Relaxed surfaces of Ni2SiO4 (Pnma)

Miller indices refer to the conventional cell with roughly a = 10.1 Å, b = 5.9 Å, c = 4.7 Å. A slab's termination, or an adsorbate's site, needn't be the most stable one. Unless it was free, the lattice is the bulk crystal's, which may come from another functional.

A (100) slab with OH added as an adsorbate (1 H, 16 Ni, 33 O and 8 Si atoms, net moment 3 μB), relaxed in r2SCAN with the first 34 atoms held:
58
Lattice="5.8988 0 0 0 9.4429 0 0 0 23.6122" pbc="T T F"
Ni 1.475 0.217 6.114
Ni 1.475 4.939 6.114
O 3.104 1.014 6.366
O 5.744 1.014 6.366
O 3.104 5.735 6.366
O 5.744 5.735 6.366
Si 4.424 0.336 7.058
Si 4.424 5.058 7.058
O 4.424 3.463 7.159
O 4.424 8.185 7.159
O 1.475 3.652 7.511
O 1.475 8.374 7.511
Ni 2.982 2.365 8.018
Ni 5.866 2.365 8.018
Ni 2.982 7.086 8.018
Ni 5.866 7.086 8.018
O 4.424 1.048 8.576
O 4.424 5.77 8.576
O 1.475 1.253 8.968
Si 1.475 4.362 9.037
O 1.475 5.975 8.968
Si 1.475 9.083 9.037
O 0.169 3.636 9.708
O 2.78 3.636 9.708
O 0.169 8.358 9.708
O 2.78 8.358 9.708
Ni 4.424 4.681 10.305
Ni 4.424 9.403 10.305
Ni 1.475 2.316 10.809
Ni 1.475 7.037 10.809
O 3.119 1.277 11.414
O 5.729 1.277 11.414
O 3.119 5.999 11.414
O 5.729 5.999 11.414
Si 4.423 2.01 12.092
O 4.423 3.631 12.083
Si 4.424 6.731 12.084
O 4.424 8.344 12.168
O 1.476 3.362 12.499
O 1.482 8.13 12.576
Ni 0.052 4.713 13.03
Ni 2.899 4.71 13.033
Ni 2.957 9.401 13.182
Ni 5.89 9.391 13.176
O 4.429 5.92 13.526
O 4.417 1.527 13.697
O 1.479 5.767 13.9
O 1.46 1.019 13.963
Si 1.45 2.601 13.98
Si 1.486 7.366 14.087
O 2.685 3.341 14.731
O 0.206 3.387 14.681
O 0.089 7.936 14.731
O 2.885 7.921 14.734
Ni 4.399 3.133 14.902
Ni 4.451 6.808 15.179
O 4.356 4.747 15.954
H 3.475 4.691 16.349

A (100) slab with OH added as an adsorbate (1 H, 16 Ni, 33 O and 8 Si atoms, net moment 1 μB), relaxed in r2SCAN with the first 34 atoms held:
58
Lattice="5.8988 0 0 0 9.4429 0 0 0 23.6122" pbc="T T F"
Ni 1.475 0.217 6.114
Ni 1.475 4.939 6.114
O 3.104 1.014 6.366
O 5.744 1.014 6.366
O 3.104 5.735 6.366
O 5.744 5.735 6.366
Si 4.424 0.336 7.058
Si 4.424 5.058 7.058
O 4.424 3.463 7.159
O 4.424 8.185 7.159
O 1.475 3.652 7.511
O 1.475 8.374 7.511
Ni 2.982 2.365 8.018
Ni 5.866 2.365 8.018
Ni 2.982 7.086 8.018
Ni 5.866 7.086 8.018
O 4.424 1.048 8.576
O 4.424 5.77 8.576
O 1.475 1.253 8.968
Si 1.475 4.362 9.037
O 1.475 5.975 8.968
Si 1.475 9.083 9.037
O 0.169 3.636 9.708
O 2.78 3.636 9.708
O 0.169 8.358 9.708
O 2.78 8.358 9.708
Ni 4.424 4.681 10.305
Ni 4.424 9.403 10.305
Ni 1.475 2.316 10.809
Ni 1.475 7.037 10.809
O 3.119 1.277 11.414
O 5.729 1.277 11.414
O 3.119 5.999 11.414
O 5.729 5.999 11.414
Si 4.416 1.979 12.097
Si 4.423 6.715 12.103
O 4.398 8.331 12.121
O 4.431 3.589 12.174
O 1.477 8.344 12.294
O 1.482 3.401 12.535
Ni 0.099 9.403 12.964
Ni 0.036 4.721 13.076
Ni 2.93 4.735 13.081
Ni 2.893 9.346 13.08
O 4.475 1.191 13.59
O 4.435 6.017 13.624
O 1.478 5.843 13.822
O 1.521 1.086 13.933
Si 1.51 2.679 14.042
O 0.098 8.26 14.448
O 2.843 3.344 14.732
Si 1.329 7.186 14.686
O 0.195 3.349 14.772
O 2.747 7.937 14.935
Ni 4.466 2.508 14.969
Ni 4.511 7.249 15.127
O 0.427 6.566 16.043
H 0.527 5.606 16.098

A (100) slab (16 Ni, 32 O and 8 Si atoms), relaxed in r2SCAN with the first 34 atoms held:
56
Lattice="5.8988 0 0 0 9.4429 0 0 0 23.6122" pbc="T T F"
Ni 1.475 0.217 6.114
Ni 1.475 4.939 6.114
O 3.104 1.014 6.366
O 5.744 1.014 6.366
O 3.104 5.735 6.366
O 5.744 5.735 6.366
Si 4.424 0.336 7.058
Si 4.424 5.058 7.058
O 4.424 3.463 7.159
O 4.424 8.185 7.159
O 1.475 3.652 7.511
O 1.475 8.374 7.511
Ni 2.982 2.365 8.018
Ni 5.866 2.365 8.018
Ni 2.982 7.086 8.018
Ni 5.866 7.086 8.018
O 4.424 1.048 8.576
O 4.424 5.77 8.576
O 1.475 1.253 8.968
Si 1.475 4.362 9.037
O 1.475 5.975 8.968
Si 1.475 9.083 9.037
O 0.169 3.636 9.708
O 2.78 3.636 9.708
O 0.169 8.358 9.708
O 2.78 8.358 9.708
Ni 4.424 4.681 10.305
Ni 4.424 9.403 10.305
Ni 1.475 2.316 10.809
Ni 1.475 7.037 10.809
O 3.119 1.277 11.414
O 5.729 1.277 11.414
O 3.119 5.999 11.414
O 5.729 5.999 11.414
Si 4.424 2.002 12.085
O 4.424 3.616 12.149
Si 4.424 6.724 12.084
O 4.424 8.337 12.148
O 1.474 3.41 12.538
O 1.475 8.131 12.537
Ni 0.032 0.005 13.097
Ni 2.917 0.004 13.096
Ni 0.032 4.726 13.097
Ni 2.917 4.726 13.096
O 4.424 1.293 13.61
O 4.424 6.014 13.608
O 1.475 1.102 13.952
O 1.475 5.825 13.954
Si 1.474 2.696 14.054
Si 1.475 7.42 14.054
O 0.154 3.371 14.748
O 2.794 3.374 14.747
O 0.154 8.095 14.748
O 2.795 8.095 14.748
Ni 4.423 2.58 15.008
Ni 4.424 7.3 15.005

A (100) slab (16 Ni, 32 O and 8 Si atoms), relaxed in HSE06+D4 with the first 34 atoms held:
56
Lattice="5.8988 0 0 0 9.4429 0 0 0 23.6122" pbc="T T F"
Ni 1.475 0.217 6.114
Ni 1.475 4.939 6.114
O 3.104 1.014 6.366
O 5.744 1.014 6.366
O 3.104 5.735 6.366
O 5.744 5.735 6.366
Si 4.424 0.336 7.058
Si 4.424 5.058 7.058
O 4.424 3.463 7.159
O 4.424 8.185 7.159
O 1.475 3.652 7.511
O 1.475 8.374 7.511
Ni 2.982 2.365 8.018
Ni 5.866 2.365 8.018
Ni 2.982 7.086 8.018
Ni 5.866 7.086 8.018
O 4.424 1.048 8.576
O 4.424 5.77 8.576
O 1.475 1.253 8.968
Si 1.475 4.362 9.037
O 1.475 5.975 8.968
Si 1.475 9.083 9.037
O 0.169 3.636 9.708
O 2.78 3.636 9.708
O 0.169 8.358 9.708
O 2.78 8.358 9.708
Ni 4.424 4.681 10.305
Ni 4.424 9.403 10.305
Ni 1.475 2.316 10.809
Ni 1.475 7.037 10.809
O 3.119 1.277 11.414
O 5.729 1.277 11.414
O 3.119 5.999 11.414
O 5.729 5.999 11.414
Si 4.424 1.999 12.076
O 4.424 3.609 12.146
Si 4.424 6.721 12.076
O 4.424 8.331 12.146
O 1.475 3.407 12.536
O 1.475 8.129 12.536
Ni 0.036 0.001 13.086
Ni 2.914 0.001 13.086
Ni 0.036 4.723 13.086
Ni 2.914 4.723 13.086
O 4.424 1.285 13.594
O 4.424 6.006 13.594
O 1.475 1.104 13.944
O 1.475 5.826 13.944
Si 1.475 2.695 14.047
Si 1.475 7.416 14.047
O 0.156 3.367 14.74
O 2.793 3.367 14.74
O 0.156 8.089 14.74
O 2.793 8.089 14.74
Ni 4.424 2.571 14.982
Ni 4.424 7.293 14.982

A (100) slab with OH added as an adsorbate (1 H, 16 Ni, 33 O and 8 Si atoms, net moment 3 μB), relaxed in HSE06+D4 with the first 34 atoms held:
58
Lattice="5.8988 0 0 0 9.4429 0 0 0 23.6122" pbc="T T F"
Ni 1.475 0.217 6.114
Ni 1.475 4.939 6.114
O 3.104 1.014 6.366
O 5.744 1.014 6.366
O 3.104 5.735 6.366
O 5.744 5.735 6.366
Si 4.424 0.336 7.058
Si 4.424 5.058 7.058
O 4.424 3.463 7.159
O 4.424 8.185 7.159
O 1.475 3.652 7.511
O 1.475 8.374 7.511
Ni 2.982 2.365 8.018
Ni 5.866 2.365 8.018
Ni 2.982 7.086 8.018
Ni 5.866 7.086 8.018
O 4.424 1.048 8.576
O 4.424 5.77 8.576
O 1.475 1.253 8.968
Si 1.475 4.362 9.037
O 1.475 5.975 8.968
Si 1.475 9.083 9.037
O 0.169 3.636 9.708
O 2.78 3.636 9.708
O 0.169 8.358 9.708
O 2.78 8.358 9.708
Ni 4.424 4.681 10.305
Ni 4.424 9.403 10.305
Ni 1.475 2.316 10.809
Ni 1.475 7.037 10.809
O 3.119 1.277 11.414
O 5.729 1.277 11.414
O 3.119 5.999 11.414
O 5.729 5.999 11.414
Si 4.424 2.011 12.072
O 4.421 3.619 12.114
Si 4.424 6.714 12.082
O 4.425 8.327 12.151
O 1.473 3.397 12.504
O 1.477 8.118 12.528
Ni 0.029 4.707 13.072
Ni 2.915 4.709 13.065
Ni 0.023 9.427 13.085
Ni 2.929 9.428 13.086
O 4.425 1.37 13.617
O 4.422 5.986 13.591
O 1.476 1.049 13.901
O 1.475 5.802 13.932
Si 1.46 2.631 13.982
Si 1.477 7.396 14.036
O 0.13 3.285 14.652
O 2.79 3.294 14.664
O 0.15 8.062 14.716
O 2.804 8.06 14.718
Ni 4.427 7.247 15.009
Ni 4.405 2.569 15.078
O 4.347 3.287 16.675
H 3.464 3.661 16.768

A (100) slab (16 Ni, 32 O and 8 Si atoms), relaxed in r2SCAN+U:
56
Lattice="5.9202 0 0 0 9.4704 0 0 0 23.6486" pbc="T T F"
Ni 1.474 0.46 7.57
O 3.168 0.94 7.594
O 5.701 0.941 7.595
Ni 1.473 5.194 7.568
O 3.166 5.676 7.595
O 5.7 5.674 7.592
Si 4.434 0.269 8.331
Si 4.434 5.004 8.33
O 4.433 3.418 8.451
O 4.434 8.153 8.45
O 1.473 3.756 8.746
O 1.472 8.491 8.746
Ni 2.984 2.355 9.263
Ni 5.883 2.355 9.262
Ni 2.984 7.089 9.263
Ni 5.883 7.09 9.263
O 4.434 1.02 9.835
O 4.434 5.756 9.834
O 1.473 1.275 10.257
Si 1.472 4.39 10.301
O 1.472 6.01 10.257
Si 1.474 9.126 10.301
O 0.171 3.649 10.96
O 2.772 3.651 10.961
O 0.174 8.385 10.962
O 2.775 8.386 10.96
Ni 4.433 4.697 11.572
Ni 4.434 9.432 11.573
Ni 1.473 2.326 12.087
Ni 1.471 7.062 12.087
O 3.133 1.285 12.704
O 5.733 1.283 12.703
O 3.131 6.019 12.703
O 5.732 6.021 12.702
Si 4.434 2.024 13.363
O 4.433 3.644 13.404
Si 4.431 6.759 13.362
O 4.431 8.379 13.405
O 1.471 3.388 13.825
O 1.471 8.124 13.824
Ni 0.022 4.723 14.396
Ni 2.921 4.722 14.397
Ni 0.023 9.457 14.398
Ni 2.922 9.458 14.397
O 4.435 1.389 14.917
O 4.432 6.124 14.916
O 1.473 1.05 15.209
O 1.472 5.785 15.209
Si 1.472 2.637 15.33
Si 1.473 7.372 15.328
Ni 4.433 2.829 16.093
O 0.206 3.307 16.068
O 2.739 3.309 16.064
Ni 4.434 7.563 16.092
O 0.208 8.043 16.067
O 2.741 8.043 16.063

A (100) slab with H2O added as an adsorbate (2 H, 16 Ni, 33 O and 8 Si atoms), relaxed in r2SCAN+U with the first 18 atoms held:
59
Lattice="5.9202 0 0 0 9.4704 0 0 0 23.6486" pbc="T T F"
Ni 1.471 0.206 6.112
Ni 1.472 4.943 6.112
O 3.108 1.013 6.367
O 5.754 1.015 6.366
O 3.11 5.748 6.365
O 5.755 5.751 6.366
Si 4.432 0.342 7.058
Si 4.433 5.077 7.057
O 4.433 3.484 7.166
O 4.433 8.219 7.165
O 1.472 3.665 7.524
O 1.475 8.4 7.524
Ni 2.987 2.376 8.027
Ni 5.878 2.375 8.029
Ni 2.989 7.111 8.029
Ni 5.879 7.112 8.026
O 4.432 1.055 8.575
O 4.433 5.79 8.574
O 1.472 1.258 8.976
Si 1.473 4.379 9.048
O 1.473 5.991 8.971
Si 1.472 9.115 9.046
O 0.171 3.653 9.724
O 2.776 3.655 9.723
O 0.167 8.393 9.716
O 2.776 8.393 9.719
Ni 4.436 4.702 10.31
Ni 4.432 9.432 10.322
Ni 1.474 2.322 10.833
Ni 1.471 7.073 10.826
O 3.126 1.283 11.439
O 5.741 1.285 11.445
O 3.132 6.034 11.411
O 5.739 6.027 11.418
Si 4.431 2.005 12.104
Si 4.437 6.753 12.1
O 4.434 3.618 12.169
O 4.431 8.363 12.168
O 1.481 3.413 12.59
O 1.457 8.162 12.572
Ni 0.027 4.746 13.105
Ni 2.917 4.756 13.067
Ni 0.017 9.466 13.148
Ni 2.921 9.456 13.149
O 4.427 1.306 13.635
O 4.43 6.004 13.594
O 1.481 1.129 14.026
O 1.475 5.843 13.979
Si 1.475 2.721 14.111
Si 1.457 7.447 14.092
O 0.156 3.398 14.808
O 2.801 3.421 14.823
O 0.095 8.065 14.759
O 2.801 8.098 14.755
Ni 4.446 2.566 15.042
Ni 4.404 7.123 15.163
H 3.064 4.97 15.747
O 3.424 5.7 16.313
H 2.641 6.082 16.721

A (100) slab with H2O added as an adsorbate (2 H, 16 Ni, 33 O and 8 Si atoms, net moment 2 μB), relaxed in r2SCAN+U with the first 18 atoms held:
59
Lattice="5.9202 0 0 0 9.4704 0 0 0 23.6486" pbc="T T F"
Ni 1.471 0.206 6.112
Ni 1.472 4.943 6.112
O 3.108 1.013 6.367
O 5.754 1.015 6.366
O 3.11 5.748 6.365
O 5.755 5.751 6.366
Si 4.432 0.342 7.058
Si 4.433 5.077 7.057
O 4.433 3.484 7.166
O 4.433 8.219 7.165
O 1.472 3.665 7.524
O 1.475 8.4 7.524
Ni 2.987 2.376 8.027
Ni 5.878 2.375 8.029
Ni 2.989 7.111 8.029
Ni 5.879 7.112 8.026
O 4.432 1.055 8.575
O 4.433 5.79 8.574
O 1.472 1.258 8.975
Si 1.474 4.379 9.048
O 1.475 5.991 8.974
Si 1.471 9.115 9.046
O 0.172 3.655 9.724
O 2.778 3.656 9.724
O 0.165 8.393 9.715
O 2.775 8.39 9.718
Ni 4.437 4.705 10.313
Ni 4.427 9.431 10.321
Ni 1.473 2.318 10.831
Ni 1.473 7.073 10.825
O 3.121 1.279 11.437
O 5.734 1.287 11.441
O 3.136 6.035 11.438
O 5.738 6.032 11.416
Si 4.423 2.004 12.102
Si 4.445 6.759 12.112
O 4.434 3.618 12.166
O 4.421 8.367 12.168
O 1.494 3.41 12.589
O 1.445 8.167 12.553
Ni 0.042 4.734 13.094
Ni 2.927 4.751 13.076
Ni 5.917 9.465 13.135
Ni 2.907 9.452 13.169
O 4.417 1.309 13.633
O 4.471 5.987 13.606
O 1.459 1.128 14.025
O 1.48 5.843 13.965
Si 1.474 2.719 14.112
Si 1.456 7.45 14.068
O 0.025 8.025 14.694
O 0.154 3.401 14.801
O 2.802 3.42 14.824
O 2.741 8.129 14.774
Ni 4.448 2.56 15.044
Ni 4.544 6.997 15.184
H 3.095 4.995 15.685
O 3.373 5.814 16.169
H 2.545 6.304 16.276

A (100) slab with H2O added as an adsorbate (2 H, 16 Ni, 33 O and 8 Si atoms), relaxed in r2SCAN+U with the first 18 atoms held:
59
Lattice="5.9202 0 0 0 9.4704 0 0 0 23.6486" pbc="T T F"
Ni 1.471 0.206 6.112
Ni 1.472 4.943 6.112
O 3.108 1.013 6.367
O 5.754 1.015 6.366
O 3.11 5.748 6.365
O 5.755 5.751 6.366
Si 4.432 0.342 7.058
Si 4.433 5.077 7.057
O 4.433 3.484 7.166
O 4.433 8.219 7.165
O 1.472 3.665 7.524
O 1.475 8.4 7.524
Ni 2.987 2.376 8.027
Ni 5.878 2.375 8.029
Ni 2.989 7.111 8.029
Ni 5.879 7.112 8.026
O 4.432 1.055 8.575
O 4.433 5.79 8.574
O 1.472 1.258 8.976
Si 1.473 4.378 9.048
O 1.473 5.991 8.972
Si 1.472 9.115 9.046
O 0.171 3.653 9.724
O 2.777 3.655 9.723
O 0.167 8.393 9.716
O 2.776 8.393 9.719
Ni 4.436 4.702 10.311
Ni 4.432 9.431 10.321
Ni 1.474 2.322 10.833
Ni 1.47 7.072 10.826
O 3.126 1.282 11.437
O 5.741 1.285 11.443
O 3.131 6.033 11.413
O 5.739 6.027 11.42
Si 4.431 2.005 12.102
Si 4.436 6.752 12.101
O 4.434 3.618 12.168
O 4.431 8.363 12.169
O 1.483 3.413 12.592
O 1.458 8.162 12.571
Ni 0.028 4.744 13.106
Ni 2.917 4.755 13.07
Ni 0.017 9.468 13.146
Ni 2.921 9.455 13.147
O 4.427 1.305 13.632
O 4.43 6.002 13.596
O 1.482 1.127 14.024
O 1.474 5.843 13.982
Si 1.477 2.719 14.113
Si 1.454 7.448 14.089
O 0.156 3.395 14.808
O 2.802 3.419 14.826
O 0.093 8.066 14.758
O 2.797 8.097 14.758
Ni 4.447 2.56 15.042
Ni 4.402 7.123 15.162
H 3.08 4.967 15.762
O 3.399 5.722 16.316
H 2.583 6.136 16.618

A (100) slab with NH3 added as an adsorbate (3 H, 1 N, 16 Ni, 32 O and 8 Si atoms), relaxed in r2SCAN+U with the first 18 atoms held:
60
Lattice="5.9202 0 0 0 9.4704 0 0 0 23.6486" pbc="T T F"
Ni 1.471 0.206 6.112
Ni 1.472 4.943 6.112
O 3.108 1.013 6.367
O 5.754 1.015 6.366
O 3.11 5.748 6.365
O 5.755 5.751 6.366
Si 4.432 0.342 7.058
Si 4.433 5.077 7.057
O 4.433 3.484 7.166
O 4.433 8.219 7.165
O 1.472 3.665 7.524
O 1.475 8.4 7.524
Ni 2.987 2.376 8.027
Ni 5.878 2.375 8.029
Ni 2.989 7.111 8.029
Ni 5.879 7.112 8.026
O 4.432 1.055 8.575
O 4.433 5.79 8.574
O 1.472 1.257 8.975
Si 1.474 4.378 9.048
O 1.473 5.991 8.972
Si 1.473 9.115 9.047
O 0.171 3.655 9.725
O 2.777 3.657 9.725
O 0.168 8.39 9.716
O 2.777 8.391 9.718
Ni 4.436 4.705 10.317
Ni 4.433 9.428 10.316
Ni 1.474 2.328 10.833
Ni 1.472 7.064 10.825
O 3.126 1.287 11.431
O 5.74 1.289 11.43
O 3.134 6.027 11.425
O 5.74 6.022 11.43
Si 4.432 2.006 12.096
Si 4.438 6.748 12.114
O 4.436 3.619 12.181
O 4.435 8.36 12.165
O 1.478 3.417 12.602
O 1.464 8.154 12.56
Ni 0.031 4.75 13.122
Ni 2.921 4.753 13.095
Ni 0.021 9.464 13.126
Ni 2.924 9.455 13.133
O 4.432 1.295 13.62
O 4.434 6.013 13.614
O 1.475 1.116 14.005
O 1.484 5.847 14.002
Si 1.474 2.707 14.115
Si 1.469 7.454 14.085
O 2.805 8.113 14.748
O 0.157 3.378 14.829
O 2.793 3.385 14.84
O 0.12 8.086 14.754
Ni 4.439 2.554 15.021
Ni 4.428 7.171 15.181
H 2.995 5.181 15.899
N 3.453 5.911 16.458
H 2.712 6.436 16.911
H 3.998 5.449 17.178

A (100) slab with NH3 added as an adsorbate (3 H, 1 N, 16 Ni, 32 O and 8 Si atoms, net moment 2 μB), relaxed in r2SCAN+U with the first 18 atoms held:
60
Lattice="5.9202 0 0 0 9.4704 0 0 0 23.6486" pbc="T T F"
Ni 1.471 0.206 6.112
Ni 1.472 4.943 6.112
O 3.108 1.013 6.367
O 5.754 1.015 6.366
O 3.11 5.748 6.365
O 5.755 5.751 6.366
Si 4.432 0.342 7.058
Si 4.433 5.077 7.057
O 4.433 3.484 7.166
O 4.433 8.219 7.165
O 1.472 3.665 7.524
O 1.475 8.4 7.524
Ni 2.987 2.376 8.027
Ni 5.878 2.375 8.029
Ni 2.989 7.111 8.029
Ni 5.879 7.112 8.026
O 4.432 1.055 8.575
O 4.433 5.79 8.574
O 1.472 1.257 8.974
Si 1.474 4.379 9.048
O 1.474 5.991 8.975
Si 1.472 9.114 9.047
O 0.17 3.657 9.724
O 2.778 3.659 9.724
O 0.166 8.39 9.715
O 2.776 8.388 9.717
Ni 4.437 4.708 10.32
Ni 4.428 9.428 10.316
Ni 1.472 2.324 10.828
Ni 1.475 7.065 10.825
O 3.121 1.285 11.427
O 5.734 1.29 11.426
O 5.741 6.027 11.435
O 3.138 6.028 11.451
Si 4.424 2.006 12.091
Si 4.445 6.756 12.128
O 4.435 3.619 12.174
O 4.425 8.364 12.162
O 1.454 8.159 12.542
O 1.485 3.415 12.592
Ni 0.042 4.743 13.112
Ni 2.929 4.746 13.096
Ni 0.002 9.461 13.113
Ni 2.912 9.455 13.152
O 4.423 1.301 13.617
O 4.463 5.994 13.63
O 1.45 1.116 14.004
O 1.489 5.849 13.99
Si 1.468 2.705 14.105
Si 1.477 7.458 14.065
O 0.048 8.052 14.682
O 0.155 3.389 14.816
O 2.792 3.385 14.824
O 2.767 8.147 14.752
Ni 4.444 2.555 15.018
Ni 4.582 7.026 15.219
H 2.98 5.144 15.725
N 3.398 5.912 16.266
H 2.632 6.508 16.565
H 3.836 5.506 17.088

A (100) slab with NH3 added as an adsorbate (3 H, 1 N, 16 Ni, 32 O and 8 Si atoms), relaxed in r2SCAN+U with the first 18 atoms held:
60
Lattice="5.9202 0 0 0 9.4704 0 0 0 23.6486" pbc="T T F"
Ni 1.471 0.206 6.112
Ni 1.472 4.943 6.112
O 3.108 1.013 6.367
O 5.754 1.015 6.366
O 3.11 5.748 6.365
O 5.755 5.751 6.366
Si 4.432 0.342 7.058
Si 4.433 5.077 7.057
O 4.433 3.484 7.166
O 4.433 8.219 7.165
O 1.472 3.665 7.524
O 1.475 8.4 7.524
Ni 2.987 2.376 8.027
Ni 5.878 2.375 8.029
Ni 2.989 7.111 8.029
Ni 5.879 7.112 8.026
O 4.432 1.055 8.575
O 4.433 5.79 8.574
O 1.472 1.258 8.975
Si 1.473 4.379 9.048
O 1.473 5.991 8.972
Si 1.473 9.115 9.046
O 0.17 3.655 9.724
O 2.777 3.657 9.724
O 0.167 8.391 9.716
O 2.776 8.391 9.718
Ni 4.435 4.705 10.316
Ni 4.432 9.429 10.316
Ni 1.473 2.327 10.832
Ni 1.471 7.066 10.825
O 3.125 1.287 11.43
O 5.739 1.288 11.431
O 3.132 6.028 11.425
O 5.739 6.024 11.429
Si 4.431 2.007 12.094
Si 4.436 6.75 12.112
O 4.434 3.62 12.176
O 4.432 8.362 12.163
O 1.476 3.42 12.597
O 1.461 8.154 12.561
Ni 0.03 4.753 13.119
Ni 2.92 4.754 13.092
Ni 0.018 9.464 13.128
Ni 2.922 9.456 13.133
O 4.43 1.298 13.62
O 4.432 6.013 13.612
O 1.472 1.12 14.005
O 1.482 5.848 14.004
Si 1.472 2.71 14.11
Si 1.466 7.456 14.086
O 2.806 8.115 14.744
O 0.156 3.384 14.825
O 2.793 3.39 14.83
O 0.11 8.085 14.752
Ni 4.441 2.559 15.018
Ni 4.424 7.158 15.183
H 3.011 5.137 15.865
N 3.427 5.881 16.438
H 2.653 6.392 16.847
H 3.937 5.435 17.192

A (100) slab (16 Ni, 32 O and 8 Si atoms), relaxed in r2SCAN+U with the first 18 atoms held:
56
Lattice="5.9202 0 0 0 9.4704 0 0 0 23.6486" pbc="T T F"
Ni 1.471 0.206 6.112
Ni 1.472 4.943 6.112
O 3.108 1.013 6.367
O 5.754 1.015 6.366
O 3.11 5.748 6.365
O 5.755 5.751 6.366
Si 4.432 0.342 7.058
Si 4.433 5.077 7.057
O 4.433 3.484 7.166
O 4.433 8.219 7.165
O 1.472 3.665 7.524
O 1.475 8.4 7.524
Ni 2.987 2.376 8.027
Ni 5.878 2.375 8.029
Ni 2.989 7.111 8.029
Ni 5.879 7.112 8.026
O 4.432 1.055 8.575
O 4.433 5.79 8.574
O 1.473 1.256 8.974
Si 1.473 4.379 9.047
O 1.473 5.992 8.974
Si 1.473 9.114 9.047
O 0.168 3.656 9.72
O 2.777 3.656 9.72
O 0.169 8.391 9.719
O 2.777 8.391 9.721
Ni 4.433 4.7 10.316
Ni 4.433 9.435 10.317
Ni 1.473 2.329 10.829
Ni 1.473 7.064 10.829
O 3.129 1.289 11.43
O 5.737 1.29 11.429
O 3.129 6.024 11.43
O 5.737 6.024 11.429
Si 4.433 2.012 12.103
Si 4.433 6.747 12.102
O 4.433 3.625 12.173
O 4.433 8.359 12.173
O 1.473 3.422 12.571
O 1.472 8.157 12.571
Ni 0.027 0.008 13.119
Ni 2.919 0.007 13.119
Ni 0.027 4.743 13.12
Ni 2.919 4.742 13.12
O 4.434 1.298 13.625
O 4.434 6.032 13.624
O 1.473 1.115 13.981
O 1.473 5.851 13.982
Si 1.473 2.709 14.088
Si 1.473 7.445 14.088
O 0.15 3.381 14.78
O 2.796 3.381 14.779
O 0.15 8.116 14.779
O 2.796 8.117 14.778
Ni 4.433 2.574 15.037
Ni 4.433 7.309 15.036
